Relaxed structures from a DFT study of interstitial H in amorphous InGaZnO4 of low density (5.24 g/cm³)

They can include metastable forms and reference structures, such as a clean host or a free molecule. Learned potentials proposed many of the starting structures, and made any amorphous part.

A periodic cell (Ga24HIn24O96Zn24, charge +1), relaxed in r2SCAN:
169
Lattice="13.4327 0 0 0 13.4327 0 0 0 13.4327" pbc="T T T"
O 3.034 0.282 0.1
O 3.826 6.24 0.151
O 1.716 2.827 0.367
Zn 7.189 12.497 0.429
Ga 3.416 2.046 0.602
Zn 7.38 3.803 0.568
In 5.825 6.879 0.818
O 13.17 5.132 0.931
O 9.915 8.37 0.92
In 1.487 9.928 0.88
In 9.621 6.342 0.973
O 12.792 9.547 1.021
Ga 8.481 9.426 1.296
In 4.209 12.624 1.447
O 3.283 10.669 1.514
Ga 0.991 3.97 1.628
In 13.041 7.245 1.603
O 7.234 8.129 1.726
O 8.227 5.19 1.781
Zn 2.982 6.603 1.887
O 4.252 1.381 2.08
O 6.447 13.121 2.112
O 7.004 2.826 2.201
O 1.542 7.894 2.172
O 2.254 4.909 2.544
O 11.203 6.126 2.483
Zn 11.692 4.231 2.584
Ga 5.973 1.47 2.695
O 13.206 3.069 2.691
O 4.735 7.32 2.704
O 8.467 10.598 2.681
Ga 12.52 10.104 2.777
O 5.614 10.344 2.864
O 0.86 10.623 3.049
Ga 6.098 8.599 3.09
O 10.163 3.333 3.217
Ga 3.821 10.521 3.285
O 12.42 8.31 3.429
In 8.142 4.032 3.506
O 3.497 12.373 3.507
O 11.278 11.103 3.594
In 6.968 11.762 3.636
Zn 1.415 8.827 3.868
O 0.091 0.171 4.01
Ga 10.967 7.266 3.979
O 9.31 8.012 4.015
Zn 1.49 12.244 4.041
Ga 0.095 2.006 4.184
Zn 2.144 4.505 4.388
In 9.602 10.108 4.403
O 5.942 1.115 4.489
O 3.375 9.241 4.503
Zn 11.917 12.677 4.566
Ga 10.321 2.251 4.677
O 1.705 2.664 4.741
O 7.014 5.273 4.69
O 10.357 0.408 4.949
O 6.345 8.234 4.854
Zn 7.873 6.985 4.99
Zn 4.39 13.271 5.009
O 8.527 2.651 5.13
In 4.44 7.419 5.086
O 8.387 11.63 5.229
O 12.072 2.593 5.292
O 5.677 11.846 5.346
O 4.053 5.392 5.39
O 11.399 6.769 5.695
O 0.993 8.772 5.689
Ga 7.043 1.817 5.785
O 1.158 5.518 5.782
O 2.107 11.682 5.826
In 13.363 7.136 6.119
Zn 5.931 4.848 6.199
O 10.308 9.582 6.295
O 12.336 11.846 6.344
Zn 2.042 1.877 6.447
O 3.708 0.718 6.548
Ga 7.067 12.022 6.489
Ga 9.576 0.231 6.591
In 2.669 9.78 6.603
O 7.719 0.38 6.766
O 5.991 2.934 6.814
O 8.502 6.744 6.763
Zn 10.105 7.744 6.929
In 2.79 5.232 7.041
O 3.652 7.896 7.031
O 0.493 0.981 7.115
Ga 11.058 10.928 7.235
In 0.701 12.303 7.19
O 10.152 1.837 7.444
In 12.338 2.275 7.353
Ga 4.5 2.151 7.547
O 3.042 3.252 7.468
O 10.04 12.373 7.841
O 5.82 5.673 8.05
O 7.072 11.382 8.147
O 12.983 7.543 8.198
O 1.126 10.161 8.156
O 3.892 10.952 8.202
Zn 3.607 12.93 8.151
O 12.902 3.946 8.516
In 7.501 7.043 8.5
O 2.258 6.036 8.825
O 11.528 10.029 8.801
O 9.471 7.984 8.925
Ga 13.19 9.222 8.925
Zn 5.691 10.287 8.892
O 4.391 1.087 9.032
Ga 9.192 2.188 8.988
In 4.285 7.269 8.988
O 6.037 8.384 9.039
O 1.754 12.71 8.966
Zn 8.43 12.198 9.137
In 0.073 5.824 9.209
Zn 6.62 4.279 9.277
O 12.214 1.548 9.402
O 7.504 2.576 9.513
Zn 10.985 13.4 9.641
Zn 0.381 0.426 9.769
In 2.389 10.758 9.784
O 9.126 0.465 9.886
Ga 10.094 9.45 9.866
Ga 11.949 3.363 10.073
O 8.173 5.622 10.078
O 12.482 12.392 10.132
O 10.125 3.254 10.157
O 5.077 3.959 10.345
O 11.719 5.481 10.316
O 3.529 9.018 10.42
O 9.136 10.906 10.404
Zn 2.496 5.108 10.565
In 9.989 6.599 10.578
H 4.364 9.508 10.609
O 0.29 9.53 10.692
In 4.296 2.118 10.815
O 5.731 10.835 10.793
O 2.407 3.242 10.937
O 3.935 6.442 10.959
O 0.822 6.052 11.191
O 3.179 12.091 11.239
O 10.631 8.455 11.289
O 5.684 0.587 11.427
In 7.678 1.232 11.352
Zn 8.866 4.186 11.399
Ga 5 12.329 11.547
O 0.995 0.83 11.583
O 12.869 3.387 11.722
In 12.694 11.168 11.715
Zn 0.623 7.911 11.81
Ga 1.075 2.611 12.018
In 4.823 4.842 12.198
Ga 9.219 11.391 12.186
Ga 3.648 7.775 12.285
In 12.429 5.378 12.361
Ga 1.936 12.901 12.355
O 8.069 2.875 12.49
O 10.135 5.513 12.538
Zn 6.14 10.014 12.526
O 8.417 13.02 12.528
O 10.916 10.95 12.713
O 2.095 8.537 12.848
O 4.515 2.866 12.866
O 5.286 8.394 12.862
O 0.876 11.538 12.944
O 12.535 7.39 13.003
O 6.567 5.362 13.109
Zn 11.265 8.979 13.096
O 7.964 10.437 13.253
O 5.424 11.846 13.312

A periodic cell (Ga24HIn24O96Zn24, charge +1), relaxed in HSE06:
169
Lattice="13.4327 0 0 0 13.4327 0 0 0 13.4327" pbc="T T T"
O 3.015 0.262 0.132
O 3.795 6.241 0.126
O 1.72 2.814 0.355
Zn 7.191 12.492 0.442
Ga 3.416 2.023 0.6
Zn 7.388 3.794 0.568
In 5.796 6.901 0.789
O 13.149 5.109 0.9
O 9.899 8.346 0.914
In 1.492 9.919 0.878
In 9.65 6.326 0.967
O 12.806 9.54 1.007
Ga 8.471 9.405 1.289
O 3.273 10.672 1.526
In 4.205 12.616 1.457
Ga 0.961 3.946 1.588
In 13.058 7.219 1.595
O 7.223 8.116 1.708
O 8.298 5.141 1.761
Zn 2.991 6.58 1.904
O 4.271 1.362 2.064
O 6.459 13.104 2.136
O 7 2.816 2.203
O 1.539 7.874 2.166
O 2.178 4.909 2.544
O 11.22 6.107 2.485
Zn 11.66 4.196 2.555
Ga 5.982 1.456 2.698
O 13.197 3.062 2.687
O 4.739 7.31 2.651
O 8.473 10.572 2.672
Ga 12.526 10.079 2.76
O 5.611 10.32 2.864
O 0.86 10.598 3.042
Ga 6.076 8.566 3.067
O 10.152 3.27 3.183
Ga 3.828 10.519 3.289
O 12.436 8.286 3.406
In 8.153 4.007 3.488
O 3.496 12.365 3.509
O 11.279 11.061 3.582
In 6.975 11.719 3.626
Zn 1.429 8.819 3.862
O 0.055 0.132 3.961
Ga 10.991 7.252 3.974
O 9.342 8.002 4.02
Zn 1.481 12.228 4.021
Ga 0.044 1.952 4.161
Zn 1.834 4.481 4.338
In 9.605 10.087 4.394
O 5.929 1.144 4.492
O 3.385 9.25 4.515
Zn 11.892 12.638 4.56
Ga 10.307 2.217 4.654
O 1.636 2.631 4.722
O 7.101 5.245 4.712
O 6.368 8.238 4.827
O 10.351 0.385 4.964
Zn 7.894 6.981 4.99
Zn 4.414 13.279 4.997
O 8.534 2.63 5.119
In 4.479 7.522 5.217
O 8.379 11.585 5.211
O 12.046 2.573 5.277
O 5.696 11.854 5.328
O 4.184 5.526 5.53
O 11.419 6.778 5.696
O 1.023 8.748 5.69
Ga 7.046 1.82 5.78
O 1.147 5.542 5.788
O 2.066 11.683 5.825
In 13.358 7.164 6.146
Zn 5.995 4.877 6.236
O 10.312 9.59 6.288
Zn 2.042 1.859 6.418
O 12.332 11.832 6.351
O 3.71 0.722 6.534
Ga 7.083 12.015 6.473
Ga 9.581 0.246 6.61
In 2.638 9.819 6.621
O 7.726 0.371 6.741
O 6.003 2.934 6.811
O 8.484 6.79 6.783
Zn 10.1 7.757 6.926
O 0.461 0.986 7.043
In 2.799 5.203 7.002
O 3.688 8.032 7.109
Ga 11.05 10.927 7.239
In 0.682 12.33 7.181
In 12.333 2.282 7.338
O 3.037 3.24 7.421
O 10.153 1.841 7.463
Ga 4.504 2.16 7.517
O 10.042 12.375 7.843
O 5.87 5.703 8.109
O 7.074 11.395 8.135
O 13.006 7.556 8.212
O 1.127 10.171 8.193
O 3.893 11.004 8.203
Zn 3.598 12.97 8.157
O 12.886 3.956 8.492
In 7.524 7.066 8.536
O 2.251 6.012 8.771
O 11.522 10.03 8.801
O 9.487 7.986 8.943
Zn 5.694 10.304 8.893
O 1.728 12.73 8.946
O 4.383 1.131 9.02
Ga 9.194 2.193 9.005
In 4.319 7.286 8.999
Ga 13.186 9.236 8.954
O 6.059 8.402 9.059
Zn 8.441 12.185 9.138
In 0.075 5.822 9.194
O 12.231 1.55 9.379
Zn 6.657 4.317 9.35
O 7.519 2.59 9.539
Zn 10.985 13.421 9.659
Zn 0.367 0.411 9.809
In 2.422 10.795 9.763
O 9.119 0.469 9.892
Ga 10.101 9.451 9.883
Ga 11.967 3.36 10.056
O 8.205 5.638 10.109
O 10.151 3.243 10.162
O 12.459 12.408 10.197
O 11.726 5.487 10.304
O 5.091 3.982 10.383
O 3.525 9.053 10.418
O 9.139 10.903 10.418
Zn 2.499 5.122 10.525
In 10.008 6.603 10.582
H 4.354 9.537 10.624
O 0.224 9.526 10.724
In 4.316 2.142 10.801
O 5.706 10.856 10.799
O 2.424 3.255 10.93
O 3.926 6.458 10.94
O 0.819 6.062 11.16
O 3.169 12.122 11.232
O 10.616 8.449 11.302
O 5.688 0.598 11.404
In 7.682 1.233 11.361
Zn 8.932 4.172 11.432
O 1.008 0.837 11.599
Ga 4.991 12.349 11.555
O 12.893 3.396 11.694
Zn 0.613 7.914 11.814
In 12.687 11.169 11.753
Ga 1.095 2.619 12.001
In 4.79 4.84 12.224
Ga 9.216 11.39 12.198
In 12.441 5.379 12.336
Ga 3.633 7.778 12.271
Ga 1.929 12.9 12.372
O 8.089 2.863 12.493
O 10.165 5.509 12.537
Zn 6.135 10.022 12.514
O 8.413 13.017 12.534
O 10.909 10.941 12.723
O 5.27 8.4 12.838
O 2.09 8.548 12.839
O 4.488 2.857 12.857
O 12.538 7.371 13.014
O 0.875 11.538 12.956
Zn 11.258 8.962 13.108
O 6.519 5.346 13.151
O 7.958 10.433 13.255
O 5.417 11.87 13.316

A periodic cell (Ga24HIn24O96Zn24, charge +1), relaxed in r2SCAN:
169
Lattice="13.4327 0 0 0 13.4327 0 0 0 13.4327" pbc="T T T"
O 3.093 0.306 0.039
O 3.725 5.973 0.348
O 1.74 2.82 0.355
Zn 7.47 3.873 0.536
Zn 7.248 12.484 0.491
Ga 3.462 2.072 0.551
In 5.715 7.013 0.742
In 1.546 9.884 0.859
O 13.21 5.118 0.955
In 9.698 6.391 1.039
O 10.013 8.422 1.016
O 12.868 9.544 1.045
Ga 8.54 9.435 1.324
In 4.229 12.651 1.43
O 3.315 10.683 1.489
Ga 0.996 3.924 1.631
In 13.097 7.213 1.642
O 7.241 8.151 1.655
O 8.345 5.15 1.765
O 4.293 1.399 2.031
O 7.048 2.825 2.15
Zn 3.027 6.527 2.196
O 1.603 7.867 2.205
O 6.49 13.141 2.158
Zn 11.687 4.204 2.606
O 11.267 6.108 2.555
Ga 6 1.5 2.69
O 13.2 3.032 2.7
O 2.182 4.858 2.664
O 4.77 7.371 2.661
O 8.467 10.575 2.736
Ga 12.563 10.089 2.795
O 5.642 10.355 2.864
Ga 6.167 8.617 3.07
O 0.903 10.611 3.063
O 10.184 3.269 3.246
Ga 3.846 10.54 3.262
In 8.182 4.001 3.48
O 12.478 8.296 3.46
O 3.499 12.389 3.485
O 11.29 11.052 3.611
In 6.991 11.767 3.666
Zn 1.447 8.833 3.883
O 0.051 0.109 4.007
Ga 11.016 7.269 4.026
O 9.349 7.997 4.016
Zn 1.493 12.231 4.054
Ga 0.029 1.93 4.176
In 9.609 10.089 4.449
O 5.886 1.214 4.501
Zn 1.821 4.433 4.453
O 3.406 9.281 4.503
O 7.085 5.282 4.639
Zn 11.886 12.628 4.592
Ga 10.295 2.199 4.72
O 1.62 2.576 4.778
O 6.421 8.26 4.831
O 10.308 0.349 4.934
Zn 7.934 6.981 5.009
Zn 4.381 13.307 4.976
O 8.505 2.639 5.142
In 4.507 7.526 5.15
O 12.05 2.528 5.322
O 8.391 11.629 5.293
O 5.667 11.882 5.332
O 4.126 5.505 5.382
O 1.028 8.781 5.702
Ga 7.026 1.821 5.811
O 11.413 6.787 5.753
O 2.09 11.716 5.848
O 1.128 5.519 5.871
Zn 5.939 4.906 6.089
In 13.37 7.182 6.169
O 10.312 9.559 6.331
O 12.299 11.852 6.389
O 3.669 0.716 6.524
Zn 1.969 1.846 6.498
Ga 7.016 11.986 6.529
Ga 9.517 0.123 6.568
In 2.679 9.829 6.612
O 7.664 0.363 6.785
O 8.493 6.744 6.803
O 5.989 2.97 6.874
In 2.864 5.266 7.005
Zn 10.107 7.729 7.014
O 3.658 7.965 7.025
O 0.464 0.949 7.242
In 0.675 12.265 7.243
Ga 11.047 10.903 7.287
O 10.122 1.752 7.397
In 12.295 2.243 7.393
O 3.02 3.266 7.4
Ga 4.446 2.141 7.493
O 5.79 5.696 7.949
O 9.99 12.329 7.883
Zn 3.607 12.935 8.141
O 13.054 7.528 8.247
O 1.107 10.19 8.153
O 3.927 10.984 8.173
O 7.037 11.293 8.155
O 12.897 3.912 8.538
In 7.509 7.025 8.56
O 2.335 6.012 8.82
O 11.555 9.997 8.83
Ga 9.184 2.135 8.934
Zn 6.353 4.076 8.865
O 4.399 1.103 8.999
In 4.238 7.313 8.97
O 9.504 7.97 8.978
Ga 13.226 9.211 8.968
Zn 5.635 10.243 9.031
O 1.772 12.703 9.004
O 6.035 8.344 9.108
In 0.104 5.776 9.222
Zn 8.347 12.116 9.198
O 12.137 1.536 9.439
O 7.54 2.708 9.489
Zn 10.933 13.352 9.622
Zn 0.345 0.433 9.751
In 2.449 10.759 9.759
O 9.045 0.45 9.88
Ga 10.128 9.426 9.913
O 10.08 3.265 10.069
Ga 11.904 3.381 10.102
O 12.464 12.383 10.119
O 5.019 3.964 10.23
O 8.17 5.784 10.178
O 3.389 8.955 10.168
O 11.739 5.463 10.337
O 9.231 10.932 10.45
Zn 2.554 5.108 10.571
In 10.014 6.577 10.732
O 0.3 9.511 10.733
In 4.27 2.119 10.789
O 6.032 11.018 10.795
O 2.393 3.23 10.913
Zn 8.449 4.072 10.948
O 3.977 6.482 11.055
O 0.871 6.025 11.19
O 3.275 12.056 11.239
O 5.7 0.639 11.417
In 7.708 1.18 11.419
O 10.653 8.468 11.361
O 1.018 0.807 11.563
Ga 5.076 12.363 11.56
O 12.864 3.371 11.738
In 12.735 11.176 11.711
Zn 0.714 7.892 11.806
Ga 3.73 8.236 11.813
Ga 1.07 2.593 12.002
In 4.948 4.853 12.093
Ga 9.305 11.409 12.232
Ga 1.999 12.887 12.311
O 7.959 2.95 12.382
In 12.469 5.386 12.391
Zn 6.26 10.066 12.467
O 8.498 13.037 12.611
O 10.316 5.63 12.665
O 4.533 2.914 12.803
O 5.262 8.499 12.775
O 10.994 10.97 12.772
O 2.24 8.425 12.869
O 0.963 11.502 12.902
O 12.667 7.41 13.034
Zn 11.353 8.973 13.136
O 6.531 5.448 13.18
H 3.066 6.508 13.304
O 8.037 10.461 13.291
O 5.484 11.88 13.331

A periodic cell (Ga24HIn24O96Zn24, charge +1), relaxed in HSE06:
169
Lattice="13.4327 0 0 0 13.4327 0 0 0 13.4327" pbc="T T T"
O 3.081 0.29 0.071
O 3.702 5.96 0.323
O 1.749 2.815 0.362
Zn 7.467 3.861 0.535
Zn 7.25 12.471 0.503
Ga 3.465 2.055 0.557
In 5.707 7.016 0.712
O 13.216 5.112 0.934
In 1.551 9.878 0.863
In 9.718 6.365 1.032
O 9.986 8.39 1.003
O 12.88 9.552 1.025
Ga 8.525 9.412 1.317
In 4.226 12.643 1.44
O 3.305 10.687 1.504
Ga 0.986 3.915 1.622
In 13.113 7.193 1.635
O 7.221 8.143 1.642
O 8.374 5.126 1.754
O 4.313 1.383 2.023
O 7.048 2.814 2.153
Zn 3.028 6.512 2.188
O 1.596 7.854 2.202
O 6.502 13.123 2.179
Zn 11.664 4.178 2.595
O 11.277 6.09 2.554
O 4.766 7.355 2.599
Ga 6.013 1.483 2.694
O 13.191 3.029 2.693
O 2.147 4.862 2.667
O 8.476 10.557 2.72
Ga 12.564 10.078 2.77
O 5.635 10.33 2.873
Ga 6.13 8.581 3.049
O 0.898 10.598 3.057
O 10.169 3.232 3.223
Ga 3.848 10.537 3.27
O 12.479 8.284 3.424
In 8.183 3.986 3.466
O 3.502 12.384 3.489
O 11.294 11.029 3.599
In 6.995 11.725 3.656
Zn 1.444 8.832 3.879
O 0.03 0.097 3.969
Ga 11.033 7.26 4.018
O 9.371 7.991 4.026
Zn 1.484 12.228 4.035
Ga 0.006 1.909 4.162
Zn 1.724 4.424 4.437
In 9.617 10.076 4.433
O 5.886 1.24 4.504
O 3.405 9.28 4.508
Zn 11.875 12.611 4.584
Ga 10.29 2.186 4.706
O 1.593 2.567 4.748
O 7.132 5.257 4.654
O 6.412 8.24 4.806
O 10.312 0.344 4.954
Zn 7.94 6.976 5.01
Zn 4.409 13.313 4.969
O 8.515 2.633 5.14
In 4.519 7.591 5.244
O 12.037 2.527 5.312
O 8.383 11.584 5.264
O 5.691 11.892 5.32
O 4.167 5.583 5.452
O 11.431 6.802 5.748
O 1.041 8.752 5.703
Ga 7.036 1.824 5.808
O 2.054 11.711 5.844
O 1.126 5.527 5.874
Zn 5.969 4.92 6.106
In 13.371 7.181 6.193
O 10.314 9.574 6.321
O 12.3 11.849 6.393
O 3.679 0.716 6.517
Zn 1.985 1.836 6.456
Ga 7.045 11.983 6.509
Ga 9.54 0.157 6.596
In 2.639 9.851 6.621
O 7.686 0.358 6.759
O 8.472 6.786 6.817
O 5.999 2.962 6.876
In 2.855 5.244 6.993
Zn 10.095 7.748 7.005
O 3.674 8.059 7.077
O 0.448 0.959 7.157
In 0.664 12.293 7.233
Ga 11.044 10.906 7.284
O 10.138 1.77 7.421
In 12.309 2.257 7.383
O 3.025 3.26 7.361
Ga 4.452 2.144 7.477
O 10.001 12.339 7.885
O 5.824 5.707 7.971
O 7.046 11.313 8.143
O 1.105 10.205 8.179
O 3.922 11.016 8.178
Zn 3.595 12.963 8.151
O 13.077 7.54 8.259
O 12.892 3.927 8.53
In 7.514 7.033 8.584
O 2.344 6.014 8.793
O 11.549 10.001 8.826
Zn 6.366 4.093 8.892
O 4.384 1.134 8.996
Ga 9.197 2.147 8.954
In 4.232 7.338 8.985
O 9.505 7.977 8.987
Ga 13.221 9.227 8.988
Zn 5.65 10.257 9.017
O 1.744 12.719 8.99
O 6.033 8.348 9.106
In 0.09 5.787 9.223
Zn 8.367 12.112 9.193
O 12.166 1.539 9.42
O 7.563 2.729 9.499
Zn 10.938 13.376 9.647
In 2.474 10.784 9.745
Zn 0.335 0.412 9.807
O 9.044 0.461 9.889
Ga 10.131 9.428 9.919
O 10.109 3.253 10.088
Ga 11.925 3.378 10.098
O 8.196 5.788 10.189
O 3.363 8.966 10.179
O 12.441 12.398 10.199
O 5.032 3.972 10.256
O 11.741 5.468 10.337
Zn 2.545 5.12 10.548
O 9.227 10.926 10.46
In 10.026 6.583 10.732
In 4.286 2.133 10.784
O 0.245 9.508 10.759
O 6.002 11.026 10.796
O 2.409 3.242 10.924
Zn 8.483 4.068 10.962
O 3.968 6.486 11.051
O 0.861 6.036 11.168
O 3.265 12.085 11.23
O 5.712 0.644 11.393
In 7.718 1.175 11.435
O 10.644 8.463 11.361
O 1.033 0.817 11.591
Ga 5.07 12.377 11.564
O 12.886 3.381 11.726
Zn 0.699 7.897 11.816
Ga 3.714 8.236 11.815
In 12.73 11.17 11.756
Ga 1.088 2.603 12.009
In 4.914 4.846 12.109
Ga 9.3 11.401 12.241
Ga 1.996 12.886 12.331
O 7.985 2.933 12.388
In 12.47 5.384 12.383
Zn 6.252 10.069 12.455
O 8.496 13.029 12.617
O 10.33 5.628 12.658
O 4.518 2.9 12.801
O 5.253 8.498 12.759
O 10.982 10.955 12.781
O 2.232 8.431 12.871
O 0.967 11.5 12.913
O 12.662 7.395 13.047
Zn 11.336 8.953 13.144
O 6.495 5.428 13.19
H 3.042 6.489 13.286
O 8.028 10.452 13.289
O 5.476 11.901 13.334

A periodic cell (Ga24HIn24O96Zn24, charge +1), relaxed in r2SCAN:
169
Lattice="13.4327 0 0 0 13.4327 0 0 0 13.4327" pbc="T T T"
O 3.082 0.28 0.018
O 1.686 2.82 0.318
Zn 7.207 12.479 0.448
Zn 7.264 3.836 0.549
Ga 3.369 2.03 0.605
In 5.707 6.926 0.708
O 9.928 8.382 0.941
In 1.412 9.998 0.915
O 13.087 5.11 0.993
In 9.636 6.351 0.965
O 12.743 9.592 1.089
Ga 8.48 9.417 1.292
In 4.202 12.62 1.447
O 3.219 10.719 1.542
Ga 0.978 3.969 1.596
O 7.178 8.136 1.623
O 8.219 5.182 1.716
Zn 2.87 6.644 1.723
In 12.957 7.295 1.654
O 4.207 1.376 2.081
O 6.426 13.138 2.113
O 6.966 2.836 2.19
O 1.471 7.892 2.199
O 2.302 4.89 2.45
O 11.173 6.162 2.533
Zn 11.727 4.259 2.556
O 4.655 7.367 2.583
Ga 5.939 1.48 2.691
O 13.259 3.087 2.747
O 8.402 10.581 2.683
Ga 12.481 10.151 2.836
O 5.551 10.376 2.862
Ga 6.06 8.631 2.985
O 0.829 10.652 3.115
O 10.212 3.366 3.244
Ga 3.76 10.547 3.306
In 8.164 4.032 3.453
O 12.377 8.359 3.492
O 3.469 12.401 3.536
O 11.245 11.17 3.637
In 6.916 11.775 3.644
Zn 1.34 8.816 3.893
Ga 10.938 7.297 4.031
O 9.283 8.048 4.02
O 0.114 0.218 4.115
Zn 1.479 12.261 4.116
Ga 0.128 2.055 4.253
Zn 2.222 4.503 4.314
In 9.567 10.146 4.405
O 5.907 1.127 4.486
O 3.327 9.238 4.503
O 7.033 5.266 4.649
Zn 11.928 12.713 4.631
Ga 10.344 2.286 4.709
O 6.292 8.215 4.742
O 1.719 2.721 4.874
Zn 7.839 7.005 4.945
In 4.401 7.387 4.913
O 10.37 0.444 4.993
Zn 4.355 13.296 5.04
O 8.526 2.657 5.096
O 4.07 5.35 5.245
O 8.346 11.66 5.21
O 12.095 2.61 5.366
O 5.644 11.874 5.37
O 1.192 5.577 5.695
O 0.935 8.773 5.718
Ga 7.051 1.814 5.75
O 11.364 6.804 5.752
O 2.111 11.697 5.893
Zn 6 4.844 6.183
In 13.334 7.113 6.186
O 10.274 9.633 6.296
O 12.357 11.879 6.401
Ga 7.051 12.033 6.499
Ga 9.568 0.265 6.624
O 3.671 0.752 6.589
Zn 2.031 1.925 6.574
In 2.625 9.752 6.598
O 8.446 6.796 6.728
O 7.708 0.396 6.767
O 6.001 2.921 6.792
In 2.847 5.448 6.912
O 3.547 7.728 6.924
Zn 10.041 7.802 6.933
Ga 11.067 10.942 7.259
In 0.712 12.264 7.306
O 0.545 1.001 7.356
In 12.353 2.31 7.425
O 10.126 1.877 7.477
Ga 4.554 2.117 7.564
O 3.137 3.369 7.604
O 10.03 12.388 7.854
O 5.838 5.61 8.018
O 7.067 11.374 8.143
O 1.135 10.146 8.178
O 3.907 10.867 8.217
Zn 3.614 12.879 8.188
O 13.196 7.461 8.285
In 7.471 7.018 8.488
O 13.04 3.958 8.586
O 11.534 9.935 8.761
O 2.487 5.84 8.906
In 4.182 7.406 8.949
O 9.454 7.967 8.923
O 4.484 1.034 9.039
Ga 9.15 2.235 9.015
O 6.014 8.384 8.976
Ga 13.219 9.177 8.954
Zn 5.701 10.288 8.984
O 1.818 12.648 9.056
Zn 8.397 12.197 9.161
Zn 6.539 4.281 9.313
In 0.298 5.791 9.402
O 12.171 1.602 9.453
Zn 2.985 4.053 9.494
O 7.459 2.613 9.583
Zn 10.972 13.429 9.587
Zn 0.396 0.461 9.717
In 2.463 10.62 9.837
O 9.107 0.492 9.89
Ga 10.098 9.432 9.867
O 12.484 12.381 9.954
O 10.1 3.327 10.145
Ga 11.94 3.44 10.092
O 8.115 5.66 10.125
O 4.847 3.896 10.281
O 11.764 5.489 10.323
O 3.208 8.718 10.342
O 9.201 10.935 10.393
In 10.006 6.577 10.562
O 0.225 9.546 10.722
O 2.4 2.816 10.814
O 6.003 10.977 10.785
In 4.379 1.931 10.914
O 4.669 6.608 10.907
H 5.564 6.95 11.062
O 0.851 6.12 11.348
O 10.573 8.443 11.311
O 3.249 12.02 11.264
In 7.759 1.225 11.422
Zn 8.86 4.215 11.436
O 5.775 0.543 11.544
O 0.827 0.705 11.636
In 12.709 11.259 11.622
Ga 5.055 12.284 11.6
O 12.889 3.409 11.729
Zn 0.637 7.966 11.865
Ga 1.022 2.505 11.984
Ga 3.606 8.022 12.105
In 4.533 4.826 12.188
Ga 9.263 11.404 12.181
Ga 1.952 12.863 12.313
In 12.48 5.424 12.379
O 8.058 2.903 12.52
O 10.136 5.519 12.532
Zn 6.242 10.017 12.451
O 8.483 13.027 12.594
O 10.971 10.98 12.674
O 5.26 8.487 12.803
O 4.476 2.865 12.879
O 2.084 8.676 12.894
O 0.853 11.549 12.927
O 6.325 5.301 13.099
O 12.502 7.429 13.064
Zn 11.265 9.022 13.092
O 8.02 10.438 13.239
O 3.648 6.374 13.364
O 5.449 11.8 13.361
